Relaxed crystal structures

CaMg5Bi4 (P-3m1), relaxed in r2SCAN+rVV10:
{"group": "P-3m1", "cell": {"a": 4.682, "c": 15.048}, "sites": [["Ca", "1a", 0, 0, 0], ["Mg", "1b", 0, 0, 0.5], ["Mg", "2d", "1/3", "2/3", 0.1921], ["Mg", "2d", "1/3", "2/3", 0.6797], ["Bi", "2d", "1/3", "2/3", 0.3911], ["Bi", "2d", "1/3", "2/3", 0.8764]]}

Ca2MgBi2 (Pm), relaxed in r2SCAN+rVV10:
{"group": "Pm", "cell": {"a": 22.876, "b": 4.721, "c": 12.782, "beta": 90.55}, "sites": [["Ca", "1b", 0, 0.5, 0], ["Ca", "1b", 0.5089, 0.5, 0.5031], ["Ca", "1a", 0.1312, 0, 0.1375], ["Ca", "1a", 0.8685, 0, 0.8577], ["Ca", "1a", 0.366, 0, 0.6538], ["Ca", "1a", 0.6466, 0, 0.3571], ["Ca", "1a", 0.0876, 0, 0.4505], ["Ca", "1a", 0.9077, 0, 0.5483], ["Ca", "1a", 0.4118, 0, 0.9478], ["Ca", "1a", 0.6009, 0, 0.0426], ["Ca", "1a", 0.2478, 0, 0.3932], ["Ca", "1a", 0.7398, 0, 0.6153], ["Ca", "1a", 0.2357, 0, 0.8829], ["Ca", "1a", 0.7691, 0, 0.1093], ["Ca", "1b", 0.412, 0.5, 0.189], ["Ca", "1b", 0.6095, 0.5, 0.7667], ["Ca", "1b", 0.1026, 0.5, 0.7306], ["Ca", "1b", 0.8966, 0.5, 0.2689], ["Mg", "1b", 0.0423, 0.5, 0.2824], ["Mg", "1b", 0.9569, 0.5, 0.7184], ["Mg", "1b", 0.4594, 0.5, 0.7818], ["Mg", "1b", 0.5546, 0.5, 0.2143], ["Mg", "1b", 0.2454, 0.5, 0.1326], ["Mg", "1b", 0.7616, 0.5, 0.8724], ["Mg", "1b", 0.2566, 0.5, 0.6396], ["Mg", "1b", 0.748, 0.5, 0.3812], ["Mg", "1a", 0.3879, 0, 0.3664], ["Bi", "1b", 0.0004, 0.5, 0.5009], ["Bi", "1b", 0.505, 0.5, -0.0017], ["Bi", "1a", 0.5059, 0, 0.3123], ["Bi", "1a", 0.5066, 0, 0.6862], ["Bi", "1a", 0.0094, 0, 0.8145], ["Bi", "1a", 0.9937, 0, 0.1862], ["Bi", "1b", 0.1664, 0.5, 0.3174], ["Bi", "1b", 0.8338, 0.5, 0.678], ["Bi", "1b", 0.3344, 0.5, 0.8269], ["Bi", "1b", 0.6745, 0.5, 0.1778], ["Bi", "1a", 0.3206, 0, 0.1533], ["Bi", "1a", 0.6915, 0, 0.8602], ["Bi", "1a", 0.1893, 0, 0.6325], ["Bi", "1a", 0.814, 0, 0.361], ["Bi", "1b", 0.3525, 0.5, 0.4739], ["Bi", "1b", 0.6513, 0.5, 0.5288], ["Bi", "1b", 0.154, 0.5, 0.9705], ["Bi", "1b", 0.8549, 0.5, 0.0284]]}

Ca2CdSb2 (Pm), relaxed in r2SCAN+rVV10:
{"group": "Pm", "cell": {"a": 22.409, "b": 4.631, "c": 12.653, "beta": 90.51}, "sites": [["Ca", "1b", 0, 0.5, 0], ["Ca", "1b", 0.5074, 0.5, 0.5024], ["Ca", "1a", 0.1319, 0, 0.1343], ["Ca", "1a", 0.8671, 0, 0.8626], ["Ca", "1a", 0.3661, 0, 0.6487], ["Ca", "1a", 0.6465, 0, 0.3629], ["Ca", "1a", 0.0855, 0, 0.4423], ["Ca", "1a", 0.9083, 0, 0.5563], ["Ca", "1a", 0.4132, 0, 0.9405], ["Ca", "1a", 0.5994, 0, 0.0513], ["Ca", "1a", 0.2469, 0, 0.3945], ["Ca", "1a", 0.7379, 0, 0.6217], ["Ca", "1a", 0.2335, 0, 0.8763], ["Ca", "1a", 0.7692, 0, 0.1145], ["Ca", "1b", 0.4123, 0.5, 0.1851], ["Ca", "1b", 0.6072, 0.5, 0.7748], ["Ca", "1b", 0.0995, 0.5, 0.7223], ["Ca", "1b", 0.8977, 0.5, 0.2766], ["Cd", "1b", 0.0423, 0.5, 0.2769], ["Cd", "1b", 0.9549, 0.5, 0.7258], ["Cd", "1b", 0.4575, 0.5, 0.7748], ["Cd", "1b", 0.5537, 0.5, 0.2179], ["Cd", "1b", 0.2436, 0.5, 0.1274], ["Cd", "1b", 0.7616, 0.5, 0.878], ["Cd", "1b", 0.2569, 0.5, 0.6373], ["Cd", "1b", 0.7467, 0.5, 0.3874], ["Cd", "1a", 0.3825, 0, 0.3532], ["Sb", "1b", 0.0001, 0.5, 0.5019], ["Sb", "1b", 0.5048, 0.5, 0.9962], ["Sb", "1a", 0.5049, 0, 0.316], ["Sb", "1a", 0.5078, 0, 0.6819], ["Sb", "1a", 0.01, 0, 0.818], ["Sb", "1a", 0.992, 0, 0.1822], ["Sb", "1b", 0.167, 0.5, 0.3149], ["Sb", "1b", 0.832, 0.5, 0.682], ["Sb", "1b", 0.3329, 0.5, 0.8247], ["Sb", "1b", 0.675, 0.5, 0.1831], ["Sb", "1a", 0.3202, 0, 0.1427], ["Sb", "1a", 0.6894, 0, 0.8674], ["Sb", "1a", 0.1864, 0, 0.6262], ["Sb", "1a", 0.8154, 0, 0.3677], ["Sb", "1b", 0.3532, 0.5, 0.4722], ["Sb", "1b", 0.6495, 0.5, 0.5357], ["Sb", "1b", 0.1518, 0.5, 0.9654], ["Sb", "1b", 0.8556, 0.5, 0.0345]]}

Ba2CaSb2 (I-42d), relaxed in r2SCAN+rVV10:
{"group": "I-42d", "cell": {"a": 10.265, "c": 30.125}, "sites": [["Ca", "16e", 0.0866, 0.8536, 0.23], ["Ba", "16e", 0.0651, 0.8205, 0.5669], ["Ba", "16e", 0.0731, 0.8189, 0.8964], ["Sb", "8c", 0, 0, 0.3283], ["Sb", "8d", 0.8757, 0.25, 0.125], ["Sb", "16e", 0.8532, 0.2713, 0.4632]]}

K2CaTe2 (I41/acd), relaxed in r2SCAN+rVV10:
{"group": "I4_1/acd", "origin": 2, "cell": {"a": 16.695, "c": 24.006}, "sites": [["K", "32g", 0.3307, 0.1472, 0.2426], ["K", "16f", 0.2218, 0.4718, 0.125], ["K", "16f", 0.3989, 0.6489, 0.125], ["Ca", "32g", 0.08, 0.1294, 0.3078], ["Te", "16d", 0, 0.25, 0.2309], ["Te", "16e", 0.182, 0, 0.25], ["Te", "32g", 0.2172, 0.2203, 0.3669]]}

Ba2CaSb2 (I-42d), no spin, relaxed in r2SCAN+rVV10:
{"group": "I-42d", "cell": {"a": 10.107, "c": 31.086}, "sites": [["Ba", "16e", 0.0797, 0.834, 0.2335], ["Ba", "16e", 0.0769, 0.8221, 0.5661], ["Ca", "16e", 0.073, 0.8091, 0.8883], ["Sb", "8c", 0, 0, 0.3358], ["Sb", "8d", 0.8934, 0.25, 0.125], ["Sb", "16e", 0.8565, 0.2554, 0.4573]]}

Sr2CaAs2 (I-42d), relaxed in r2SCAN+rVV10:
{"group": "I-42d", "cell": {"a": 9.351, "c": 27.662}, "sites": [["Ca", "16e", 0.0824, 0.8435, 0.2302], ["Sr", "16e", 0.0628, 0.8126, 0.5653], ["Sr", "16e", 0.0701, 0.8124, 0.893], ["As", "8c", 0, 0, 0.3342], ["As", "8d", 0.8785, 0.25, 0.125], ["As", "16e", 0.8477, 0.2676, 0.4633]]}

Sr4Ca2Cd3Sb6 (Pm), relaxed in r2SCAN+rVV10:
{"group": "Pm", "cell": {"a": 23.051, "b": 4.751, "c": 12.909, "beta": 90.87}, "sites": [["Ca", "1b", 0, 0.5, 0], ["Ca", "1b", 0.5103, 0.5, 0.4968], ["Sr", "1a", 0.1301, 0, 0.1318], ["Sr", "1a", 0.8711, 0, 0.8627], ["Sr", "1a", 0.3688, 0, 0.6388], ["Sr", "1a", 0.6436, 0, 0.3592], ["Ca", "1a", 0.0852, 0, 0.4404], ["Ca", "1a", 0.912, 0, 0.5586], ["Ca", "1a", 0.4213, 0, 0.9281], ["Ca", "1a", 0.6012, 0, 0.047], ["Sr", "1a", 0.249, 0, 0.3846], ["Sr", "1a", 0.7418, 0, 0.6193], ["Sr", "1a", 0.2419, 0, 0.8837], ["Sr", "1a", 0.7694, 0, 0.1157], ["Sr", "1b", 0.4095, 0.5, 0.1754], ["Sr", "1b", 0.6109, 0.5, 0.777], ["Sr", "1b", 0.1043, 0.5, 0.7189], ["Sr", "1b", 0.8975, 0.5, 0.2845], ["Cd", "1b", 0.0417, 0.5, 0.2753], ["Cd", "1b", 0.9591, 0.5, 0.7254], ["Cd", "1b", 0.4619, 0.5, 0.7658], ["Cd", "1b", 0.5525, 0.5, 0.2107], ["Cd", "1b", 0.241, 0.5, 0.1302], ["Cd", "1b", 0.7667, 0.5, 0.8758], ["Cd", "1b", 0.2608, 0.5, 0.6375], ["Cd", "1b", 0.7445, 0.5, 0.3822], ["Cd", "1a", 0.386, 0, 0.3486], ["Sb", "1b", 0.0017, 0.5, 0.5011], ["Sb", "1b", 0.5087, 0.5, 0.9885], ["Sb", "1a", 0.504, 0, 0.3057], ["Sb", "1a", 0.5112, 0, 0.6778], ["Sb", "1a", 0.0128, 0, 0.8165], ["Sb", "1a", 0.9912, 0, 0.1848], ["Sb", "1b", 0.163, 0.5, 0.3157], ["Sb", "1b", 0.8389, 0.5, 0.6807], ["Sb", "1b", 0.3414, 0.5, 0.8192], ["Sb", "1b", 0.6712, 0.5, 0.1781], ["Sb", "1a", 0.3155, 0, 0.1365], ["Sb", "1a", 0.6973, 0, 0.8733], ["Sb", "1a", 0.1947, 0, 0.6223], ["Sb", "1a", 0.8112, 0, 0.3778], ["Sb", "1b", 0.3575, 0.5, 0.4599], ["Sb", "1b", 0.6497, 0.5, 0.5328], ["Sb", "1b", 0.1538, 0.5, 0.9642], ["Sb", "1b", 0.8584, 0.5, 0.0357]]}

Ca2ZnSb2 (Pm), relaxed in r2SCAN+rVV10:
{"group": "Pm", "cell": {"a": 21.81, "b": 4.532, "c": 12.418, "beta": 90.55}, "sites": [["Ca", "1b", 0, 0.5, 0], ["Ca", "1b", 0.5062, 0.5, 0.4995], ["Ca", "1a", 0.1335, 0, 0.1309], ["Ca", "1a", 0.8646, 0, 0.8667], ["Ca", "1a", 0.3631, 0, 0.6358], ["Ca", "1a", 0.6447, 0, 0.3665], ["Ca", "1a", 0.0867, 0, 0.4337], ["Ca", "1a", 0.9094, 0, 0.5644], ["Ca", "1a", 0.4137, 0, 0.9288], ["Ca", "1a", 0.5973, 0, 0.0561], ["Ca", "1a", 0.2503, 0, 0.3796], ["Ca", "1a", 0.7393, 0, 0.6228], ["Ca", "1a", 0.2373, 0, 0.877], ["Ca", "1a", 0.766, 0, 0.1187], ["Ca", "1b", 0.4077, 0.5, 0.1827], ["Ca", "1b", 0.6073, 0.5, 0.782], ["Ca", "1b", 0.1004, 0.5, 0.7139], ["Ca", "1b", 0.8966, 0.5, 0.2859], ["Zn", "1b", 0.0424, 0.5, 0.277], ["Zn", "1b", 0.9547, 0.5, 0.7247], ["Zn", "1b", 0.4565, 0.5, 0.7704], ["Zn", "1b", 0.5498, 0.5, 0.2123], ["Zn", "1b", 0.2391, 0.5, 0.1241], ["Zn", "1b", 0.765, 0.5, 0.8814], ["Zn", "1b", 0.2591, 0.5, 0.6328], ["Zn", "1b", 0.741, 0.5, 0.388], ["Zn", "1a", 0.3849, 0, 0.3455], ["Sb", "1b", 0.0003, 0.5, 0.5006], ["Sb", "1b", 0.5046, 0.5, 0.9918], ["Sb", "1a", 0.5026, 0, 0.3021], ["Sb", "1a", 0.505, 0, 0.6888], ["Sb", "1a", 0.0071, 0, 0.8073], ["Sb", "1a", 0.9937, 0, 0.1926], ["Sb", "1b", 0.1648, 0.5, 0.3063], ["Sb", "1b", 0.8343, 0.5, 0.6912], ["Sb", "1b", 0.3348, 0.5, 0.8092], ["Sb", "1b", 0.6693, 0.5, 0.191], ["Sb", "1a", 0.3117, 0, 0.1339], ["Sb", "1a", 0.6972, 0, 0.8757], ["Sb", "1a", 0.1956, 0, 0.618], ["Sb", "1a", 0.8063, 0, 0.3781], ["Sb", "1b", 0.3547, 0.5, 0.4521], ["Sb", "1b", 0.6495, 0.5, 0.5389], ["Sb", "1b", 0.1525, 0.5, 0.9618], ["Sb", "1b", 0.854, 0.5, 0.0393]]}

Ca2ZnAs2 (Pm), relaxed in r2SCAN+rVV10:
{"group": "Pm", "cell": {"a": 20.742, "b": 4.218, "c": 11.761, "beta": 90.38}, "sites": [["Ca", "1b", 0, 0.5, 0], ["Ca", "1b", 0.515, 0.5, 0.5054], ["Ca", "1a", 0.1328, 0, 0.1353], ["Ca", "1a", 0.8692, 0, 0.8587], ["Ca", "1a", 0.3647, 0, 0.6507], ["Ca", "1a", 0.6451, 0, 0.3565], ["Ca", "1a", 0.093, 0, 0.4494], ["Ca", "1a", 0.9115, 0, 0.5462], ["Ca", "1a", 0.4112, 0, 0.9477], ["Ca", "1a", 0.5983, 0, 0.0383], ["Ca", "1a", 0.2551, 0, 0.3766], ["Ca", "1a", 0.7454, 0, 0.6135], ["Ca", "1a", 0.2412, 0, 0.8928], ["Ca", "1a", 0.7644, 0, 0.1088], ["Ca", "1b", 0.4005, 0.5, 0.2005], ["Ca", "1b", 0.6147, 0.5, 0.7635], ["Ca", "1b", 0.1041, 0.5, 0.7302], ["Ca", "1b", 0.8953, 0.5, 0.2651], ["Zn", "1b", 0.0433, 0.5, 0.2847], ["Zn", "1b", 0.9583, 0.5, 0.7176], ["Zn", "1b", 0.4626, 0.5, 0.7836], ["Zn", "1b", 0.5498, 0.5, 0.2104], ["Zn", "1b", 0.2405, 0.5, 0.1279], ["Zn", "1b", 0.765, 0.5, 0.8704], ["Zn", "1b", 0.2564, 0.5, 0.6617], ["Zn", "1b", 0.7464, 0.5, 0.3771], ["Zn", "1a", 0.4068, 0, 0.3999], ["As", "1b", 0.0051, 0.5, 0.5032], ["As", "1b", 0.5008, 0.5, 0.0026], ["As", "1a", 0.5056, 0, 0.3024], ["As", "1a", 0.5051, 0, 0.6933], ["As", "1a", 0.0074, 0, 0.8062], ["As", "1a", 0.9975, 0, 0.1954], ["As", "1b", 0.1655, 0.5, 0.3098], ["As", "1b", 0.8398, 0.5, 0.6846], ["As", "1b", 0.3403, 0.5, 0.817], ["As", "1b", 0.6663, 0.5, 0.1823], ["As", "1a", 0.3095, 0, 0.1349], ["As", "1a", 0.6988, 0, 0.862], ["As", "1a", 0.2011, 0, 0.6262], ["As", "1a", 0.8082, 0, 0.3635], ["As", "1b", 0.3571, 0.5, 0.4616], ["As", "1b", 0.6566, 0.5, 0.5266], ["As", "1b", 0.1553, 0.5, 0.9691], ["As", "1b", 0.8511, 0.5, 0.0271]]}

Sr5CaAs4 (Fdd2), relaxed in r2SCAN+rVV10:
{"group": "Fdd2", "cell": {"a": 13.29, "b": 13.376, "c": 28.021}, "sites": [["Ca", "16b", 0.9641, 0.8815, 0.2302], ["Sr", "16b", 0.8768, 0.0406, 0.7689], ["Sr", "16b", 0.9361, 0.8753, 0.5653], ["Sr", "16b", 0.874, 0.0617, 0.4349], ["Sr", "16b", 0.9423, 0.8695, 0.8914], ["Sr", "16b", 0.8715, 0.0619, 0.1081], ["As", "8a", 0, 0, 0.3357], ["As", "8a", 0, 0, 0.6642], ["As", "16b", 0.5653, 0.6866, 0.1273], ["As", "16b", 0.5622, 0.707, 0.4628], ["As", "16b", 0.7078, 0.4481, 0.537]]}

Ca2CdBi2 (Pm), no spin, relaxed in r2SCAN+rVV10:
{"group": "Pm", "cell": {"a": 22.693, "b": 4.739, "c": 12.832, "beta": 90.71}, "sites": [["Ca", "1b", 0, 0.5, 0], ["Ca", "1b", 0.5041, 0.5, 0.5022], ["Ca", "1a", 0.1314, 0, 0.1327], ["Ca", "1a", 0.8659, 0, 0.8665], ["Ca", "1a", 0.364, 0, 0.6483], ["Ca", "1a", 0.6475, 0, 0.3676], ["Ca", "1a", 0.0821, 0, 0.4338], ["Ca", "1a", 0.9091, 0, 0.5649], ["Ca", "1a", 0.4169, 0, 0.9338], ["Ca", "1a", 0.5982, 0, 0.0614], ["Ca", "1a", 0.2467, 0, 0.3954], ["Ca", "1a", 0.7344, 0, 0.6298], ["Ca", "1a", 0.2297, 0, 0.8713], ["Ca", "1a", 0.77, 0, 0.1185], ["Ca", "1b", 0.4129, 0.5, 0.182], ["Ca", "1b", 0.6046, 0.5, 0.7869], ["Ca", "1b", 0.0965, 0.5, 0.7128], ["Ca", "1b", 0.8985, 0.5, 0.2886], ["Cd", "1b", 0.0426, 0.5, 0.2702], ["Cd", "1b", 0.9526, 0.5, 0.7322], ["Cd", "1b", 0.454, 0.5, 0.7678], ["Cd", "1b", 0.5542, 0.5, 0.2206], ["Cd", "1b", 0.2418, 0.5, 0.1226], ["Cd", "1b", 0.7621, 0.5, 0.8835], ["Cd", "1b", 0.2555, 0.5, 0.6368], ["Cd", "1b", 0.7458, 0.5, 0.3995], ["Cd", "1a", 0.3793, 0, 0.3441], ["Bi", "1b", -0.0013, 0.5, 0.5018], ["Bi", "1b", 0.5068, 0.5, -0.0058], ["Bi", "1a", 0.5048, 0, 0.3201], ["Bi", "1a", 0.51, 0, 0.6815], ["Bi", "1a", 0.0119, 0, 0.8203], ["Bi", "1a", 0.9872, 0, 0.1803], ["Bi", "1b", 0.1678, 0.5, 0.315], ["Bi", "1b", 0.829, 0.5, 0.6824], ["Bi", "1b", 0.3299, 0.5, 0.8293], ["Bi", "1b", 0.6775, 0.5, 0.1882], ["Bi", "1a", 0.3199, 0, 0.1316], ["Bi", "1a", 0.6884, 0, 0.8767], ["Bi", "1a", 0.1829, 0, 0.6216], ["Bi", "1a", 0.8155, 0, 0.3738], ["Bi", "1b", 0.3532, 0.5, 0.4711], ["Bi", "1b", 0.6459, 0.5, 0.5445], ["Bi", "1b", 0.1478, 0.5, 0.9603], ["Bi", "1b", 0.8576, 0.5, 0.0417]]}

Ca2CdBi2 (Pm), relaxed in r2SCAN:
{"group": "Pm", "cell": {"a": 22.835, "b": 4.758, "c": 12.951, "beta": 90.62}, "sites": [["Ca", "1b", 0, 0.5, 0], ["Ca", "1b", 0.5049, 0.5, 0.5026], ["Ca", "1a", 0.1317, 0, 0.1331], ["Ca", "1a", 0.8661, 0, 0.8659], ["Ca", "1a", 0.3647, 0, 0.6488], ["Ca", "1a", 0.6474, 0, 0.3674], ["Ca", "1a", 0.0823, 0, 0.4351], ["Ca", "1a", 0.9089, 0, 0.5633], ["Ca", "1a", 0.4166, 0, 0.935], ["Ca", "1a", 0.5986, 0, 0.0598], ["Ca", "1a", 0.2463, 0, 0.3967], ["Ca", "1a", 0.7349, 0, 0.629], ["Ca", "1a", 0.2297, 0, 0.8708], ["Ca", "1a", 0.7701, 0, 0.1177], ["Ca", "1b", 0.4131, 0.5, 0.1825], ["Ca", "1b", 0.6053, 0.5, 0.7847], ["Ca", "1b", 0.0967, 0.5, 0.7147], ["Ca", "1b", 0.8983, 0.5, 0.2858], ["Cd", "1b", 0.0426, 0.5, 0.2719], ["Cd", "1b", 0.9531, 0.5, 0.7307], ["Cd", "1b", 0.4548, 0.5, 0.7696], ["Cd", "1b", 0.5541, 0.5, 0.2201], ["Cd", "1b", 0.2422, 0.5, 0.1233], ["Cd", "1b", 0.7622, 0.5, 0.8825], ["Cd", "1b", 0.256, 0.5, 0.6368], ["Cd", "1b", 0.7459, 0.5, 0.397], ["Cd", "1a", 0.3792, 0, 0.3448], ["Bi", "1b", 0.9988, 0.5, 0.5018], ["Bi", "1b", 0.5066, 0.5, 0.9948], ["Bi", "1a", 0.5046, 0, 0.3201], ["Bi", "1a", 0.5096, 0, 0.6819], ["Bi", "1a", 0.0113, 0, 0.8202], ["Bi", "1a", 0.9886, 0, 0.1805], ["Bi", "1b", 0.1678, 0.5, 0.3145], ["Bi", "1b", 0.8296, 0.5, 0.6829], ["Bi", "1b", 0.3304, 0.5, 0.8281], ["Bi", "1b", 0.677, 0.5, 0.1879], ["Bi", "1a", 0.3204, 0, 0.1337], ["Bi", "1a", 0.6885, 0, 0.8752], ["Bi", "1a", 0.1833, 0, 0.6224], ["Bi", "1a", 0.8157, 0, 0.3726], ["Bi", "1b", 0.3537, 0.5, 0.4718], ["Bi", "1b", 0.6469, 0.5, 0.5432], ["Bi", "1b", 0.1487, 0.5, 0.9616], ["Bi", "1b", 0.8572, 0.5, 0.0402]]}

Ca2CdBi2 (Pm), relaxed in r2SCAN+rVV10:
{"group": "Pm", "cell": {"a": 22.689, "b": 4.742, "c": 12.833, "beta": 90.71}, "sites": [["Ca", "1b", 0, 0.5, 0], ["Ca", "1b", 0.5043, 0.5, 0.5027], ["Ca", "1a", 0.1316, 0, 0.1329], ["Ca", "1a", 0.8658, 0, 0.8663], ["Ca", "1a", 0.3641, 0, 0.6488], ["Ca", "1a", 0.6477, 0, 0.3677], ["Ca", "1a", 0.082, 0, 0.434], ["Ca", "1a", 0.9091, 0, 0.5648], ["Ca", "1a", 0.417, 0, 0.9342], ["Ca", "1a", 0.5983, 0, 0.0616], ["Ca", "1a", 0.2465, 0, 0.3963], ["Ca", "1a", 0.7345, 0, 0.6298], ["Ca", "1a", 0.2298, 0, 0.8714], ["Ca", "1a", 0.7701, 0, 0.1182], ["Ca", "1b", 0.4129, 0.5, 0.1823], ["Ca", "1b", 0.6048, 0.5, 0.7869], ["Ca", "1b", 0.0964, 0.5, 0.713], ["Ca", "1b", 0.8984, 0.5, 0.2883], ["Cd", "1b", 0.0426, 0.5, 0.2705], ["Cd", "1b", 0.9526, 0.5, 0.732], ["Cd", "1b", 0.4542, 0.5, 0.7685], ["Cd", "1b", 0.5543, 0.5, 0.2212], ["Cd", "1b", 0.2418, 0.5, 0.1227], ["Cd", "1b", 0.7621, 0.5, 0.8834], ["Cd", "1b", 0.2556, 0.5, 0.6365], ["Cd", "1b", 0.7459, 0.5, 0.3996], ["Cd", "1a", 0.379, 0, 0.3439], ["Bi", "1b", 0.9986, 0.5, 0.5017], ["Bi", "1b", 0.5069, 0.5, 0.9948], ["Bi", "1a", 0.5046, 0, 0.3207], ["Bi", "1a", 0.51, 0, 0.6819], ["Bi", "1a", 0.0117, 0, 0.8204], ["Bi", "1a", 0.9875, 0, 0.1802], ["Bi", "1b", 0.1679, 0.5, 0.3153], ["Bi", "1b", 0.829, 0.5, 0.6823], ["Bi", "1b", 0.3299, 0.5, 0.8294], ["Bi", "1b", 0.6776, 0.5, 0.1882], ["Bi", "1a", 0.3199, 0, 0.1317], ["Bi", "1a", 0.6884, 0, 0.8765], ["Bi", "1a", 0.1828, 0, 0.6221], ["Bi", "1a", 0.8156, 0, 0.3736], ["Bi", "1b", 0.3537, 0.5, 0.4716], ["Bi", "1b", 0.646, 0.5, 0.5446], ["Bi", "1b", 0.1479, 0.5, 0.9604], ["Bi", "1b", 0.8576, 0.5, 0.0415]]}

Ca2CdBi2 (Pnma), relaxed in r2SCAN+rVV10:
{"group": "Pnma", "cell": {"a": 7.382, "b": 4.695, "c": 17.73}, "sites": [["Ca", "4c", 0.035, 0.25, 0.2284], ["Ca", "4c", 0.2059, 0.25, 0.4458], ["Cd", "4c", 0.1399, 0.25, 0.6511], ["Bi", "4c", 0.2327, 0.25, 0.0687], ["Bi", "4c", 0.2416, 0.25, 0.8186]]}

Ca2CdBi2 (Cmc21), relaxed in r2SCAN+rVV10:
{"group": "Cmc2_1", "cell": {"a": 4.72, "b": 17.697, "c": 7.358}, "sites": [["Ca", "4a", 0, 0.0201, 0], ["Ca", "4a", 0, 0.1982, 0.321], ["Cd", "4a", 0, 0.4025, 0.174], ["Bi", "4a", 0, 0.1792, 0.7947], ["Bi", "4a", 0, 0.4301, 0.7749]]}
